Relaxed surfaces of MnNi3Sn2 (P-3m1)

Miller indices refer to the conventional cell with roughly a = 4.3 Å, c = 5.3 Å. A slab's termination, or an adsorbate's site, needn't be the most stable one. Unless it was free, the lattice is the bulk crystal's, which may come from another functional.

A (0001) slab (4 Mn, 12 Ni and 8 Sn atoms), relaxed in r2SCAN:
24
Lattice="4.3196 0 0 0 7.4817 0 0 0 24.9176" pbc="T T F"
Ni 0 0.088 7.608
Sn 2.16 1.434 7.801
Sn 0 5.082 8.207
Ni 0 2.508 8.804
Ni 2.16 6.466 8.794
Mn 2.16 3.848 9.639
Mn 0 0.061 9.913
Ni 2.16 1.408 10.448
Ni 0 5.016 10.96
Sn 2.16 6.356 11.348
Sn 0 2.476 11.388
Ni 2.16 3.75 12.274
Ni 0 7.473 12.645
Sn 2.16 1.264 13.532
Sn 0 4.865 13.57
Ni 2.16 6.205 13.956
Ni 0 2.333 14.471
Mn 2.16 3.68 15.005
Mn 0 7.375 15.279
Ni 2.16 1.233 16.114
Ni 0 4.759 16.123
Sn 2.16 6.144 16.711
Sn 0 2.308 17.118
Ni 2.16 3.656 17.309

A (0001) slab (2 Mn, 6 Ni and 4 Sn atoms, net moment 0.9 μB), relaxed in r2SCAN with the first 6 atoms held:
12
Lattice="4.3196 0 0 -2.1598 3.7409 0 0 0 23.7871" pbc="T T F"
Mn 0 0 9.799
Ni 2.16 1.247 10.944
Sn 0 2.494 11.328
Ni 0 0 12.459
Sn 2.16 1.247 13.589
Ni 0 2.494 13.974
Ni 0 0 7.52
Sn 2.16 1.247 7.984
Ni 0 2.494 8.649
Mn 0 0 15.234
Ni 2.16 1.247 16.091
Sn 0 2.494 16.705

A (10-12) slab (10 Mn, 30 Ni and 20 Sn atoms), relaxed in r2SCAN:
60
Lattice="4.3196 0 0 0 18.3593 0 0 0 23.3709" pbc="T T F"
Sn 2.16 3.003 6.99
Sn 2.16 12.183 6.99
Sn 2.16 9.017 7.058
Sn 2.16 18.197 7.058
Mn 2.16 6.079 7.386
Mn 2.16 15.259 7.386
Ni 0 1.443 7.496
Ni 0 4.238 7.472
Ni 0 10.623 7.496
Ni 0 13.417 7.472
Ni 0 7.843 7.719
Ni 0 17.023 7.719
Ni 2.16 1.519 9.197
Ni 2.16 4.347 9.246
Ni 2.16 10.699 9.197
Ni 2.16 13.526 9.246
Sn 0 5.918 9.335
Sn 0 15.098 9.335
Mn 0 2.984 9.533
Ni 2.16 7.711 9.546
Mn 0 12.164 9.533
Ni 2.16 16.89 9.546
Sn 0 0.189 9.771
Sn 0 9.369 9.771
Ni 0 7.447 11.401
Ni 0 16.627 11.401
Sn 2.16 3 11.457
Sn 2.16 12.179 11.457
Mn 2.16 0.033 11.685
Ni 0 4.623 11.685
Mn 2.16 9.213 11.685
Ni 0 13.802 11.685
Sn 2.16 6.246 11.914
Sn 2.16 15.426 11.914
Ni 0 1.798 11.97
Ni 0 10.978 11.97
Sn 0 9.056 13.6
Sn 0 18.236 13.6
Ni 2.16 1.535 13.825
Mn 0 6.262 13.838
Ni 2.16 10.714 13.825
Mn 0 15.441 13.838
Sn 0 3.327 14.036
Sn 0 12.507 14.036
Ni 2.16 4.899 14.125
Ni 2.16 14.078 14.125
Ni 2.16 7.726 14.174
Ni 2.16 16.906 14.174
Ni 0 1.402 15.652
Ni 0 10.582 15.652
Ni 0 5.008 15.899
Ni 0 7.802 15.875
Ni 0 14.188 15.899
Ni 0 16.982 15.875
Mn 2.16 3.166 15.984
Mn 2.16 12.346 15.984
Sn 2.16 0.228 16.313
Sn 2.16 9.408 16.313
Sn 2.16 6.242 16.381
Sn 2.16 15.422 16.381

A (11-20) slab (10 Mn, 30 Ni and 20 Sn atoms), relaxed in r2SCAN:
60
Lattice="7.4817 0 0 0 10.6376 0 0 0 22.9192" pbc="T T F"
Sn 6.145 1.761 6.903
Sn 1.336 3.557 6.903
Sn 6.145 7.08 6.903
Sn 1.336 8.876 6.903
Mn 3.741 0 7.168
Mn 3.741 5.319 7.168
Ni 1.073 0.843 7.307
Ni 6.409 4.476 7.307
Ni 1.073 6.161 7.307
Ni 6.409 9.795 7.307
Ni 3.741 2.659 7.396
Ni 3.741 7.978 7.396
Ni 5.077 1.1 9.226
Ni 2.404 4.219 9.226
Ni 5.077 6.418 9.226
Ni 2.404 9.538 9.226
Sn 2.497 1.553 9.294
Ni 0 2.659 9.302
Sn 4.985 3.765 9.294
Sn 2.497 6.872 9.294
Ni 0 7.978 9.302
Sn 4.985 9.084 9.294
Mn 0 0 9.354
Mn 0 5.319 9.354
Mn 3.741 0 11.46
Ni 1.292 1.186 11.46
Sn 6.238 1.512 11.46
Ni 3.741 2.659 11.46
Sn 1.244 3.807 11.46
Ni 6.19 4.133 11.46
Mn 3.741 5.319 11.46
Ni 1.292 6.505 11.46
Sn 6.238 6.831 11.46
Ni 3.741 7.978 11.46
Sn 1.244 9.125 11.46
Ni 6.19 9.451 11.46
Mn 0 0 13.565
Sn 2.497 1.553 13.625
Ni 0 2.659 13.617
Sn 4.985 3.765 13.625
Mn 0 5.319 13.565
Sn 2.497 6.872 13.625
Ni 0 7.978 13.617
Sn 4.985 9.084 13.625
Ni 5.077 1.1 13.694
Ni 2.404 4.219 13.694
Ni 5.077 6.418 13.694
Ni 2.404 9.538 13.694
Ni 3.741 2.659 15.523
Ni 3.741 7.978 15.523
Ni 1.073 0.843 15.613
Ni 6.409 4.476 15.613
Ni 1.073 6.161 15.613
Ni 6.409 9.795 15.613
Mn 3.741 0 15.751
Mn 3.741 5.319 15.751
Sn 6.145 1.761 16.017
Sn 1.336 3.557 16.017
Sn 6.145 7.08 16.017
Sn 1.336 8.876 16.017

A (10-13) slab (14 Mn, 42 Ni and 28 Sn atoms, net moment 2.2 μB), relaxed in r2SCAN with the first 30 atoms held:
84
Lattice="4.3196 0 0 0 24.8384 0 0 0 25.4948" pbc="T T F"
Sn 0 8.408 10.832
Sn 2.16 20.828 10.832
Mn 0 11.317 11.145
Mn 2.16 23.736 11.145
Sn 2.16 1.806 11.459
Sn 0 14.225 11.459
Ni 0 0.515 11.646
Ni 2.16 12.934 11.646
Ni 0 3.417 11.946
Ni 2.16 15.836 11.946
Ni 0 6.319 12.247
Ni 2.16 18.738 12.247
Sn 2.16 5.028 12.434
Sn 0 17.447 12.434
Mn 2.16 7.936 12.747
Mn 0 20.355 12.747
Sn 2.16 10.845 13.061
Sn 0 23.264 13.061
Ni 0 9.553 13.248
Ni 2.16 21.972 13.248
Ni 2.16 0.036 13.548
Ni 0 12.456 13.548
Ni 2.16 2.939 13.849
Ni 0 15.358 13.849
Sn 0 1.647 14.036
Sn 2.16 14.067 14.036
Mn 0 4.556 14.35
Mn 2.16 16.975 14.35
Sn 0 7.464 14.663
Sn 2.16 19.883 14.663
Sn 2.16 2.703 7.203
Ni 0 1.389 7.483
Sn 0 15.145 7.56
Ni 0 3.954 7.805
Ni 2.16 16.49 7.82
Mn 2.16 5.627 7.973
Mn 0 18.081 7.972
Sn 2.16 8.599 8.147
Sn 0 21.034 8.129
Ni 0 7.273 8.533
Ni 2.16 19.711 8.495
Ni 0 10.093 8.917
Ni 2.16 22.487 8.911
Ni 2.16 0.743 9.01
Sn 2.16 11.732 8.992
Sn 0 24.151 8.969
Ni 0 13.057 9.145
Mn 2.16 14.607 9.472
Mn 0 2.234 9.638
Ni 2.16 3.707 9.705
Sn 0 5.185 9.942
Sn 2.16 17.656 9.945
Ni 0 16.298 10.001
Ni 2.16 6.812 10.376
Ni 0 19.258 10.371
Ni 2.16 9.732 10.627
Ni 0 22.174 10.61
Ni 2.16 6.14 14.868
Ni 0 18.536 14.884
Ni 2.16 9.06 15.118
Ni 0 21.453 15.123
Sn 2.16 23.055 15.55
Ni 0 24.413 15.494
Sn 0 10.688 15.553
Ni 2.16 12.165 15.789
Mn 0 13.639 15.856
Mn 2.16 1.266 16.023
Ni 0 2.816 16.35
Sn 2.16 4.141 16.503
Ni 2.16 15.129 16.484
Sn 0 16.56 16.526
Ni 0 5.78 16.578
Ni 2.16 18.224 16.584
Ni 0 8.599 16.962
Ni 2.16 21 17
Sn 2.16 7.274 17.348
Sn 0 19.677 17.366
Mn 2.16 10.245 17.521
Mn 0 22.63 17.523
Ni 0 11.919 17.69
Ni 2.16 24.221 17.675
Sn 0 0.728 17.934
Ni 0 14.484 18.012
Sn 2.16 13.17 18.292
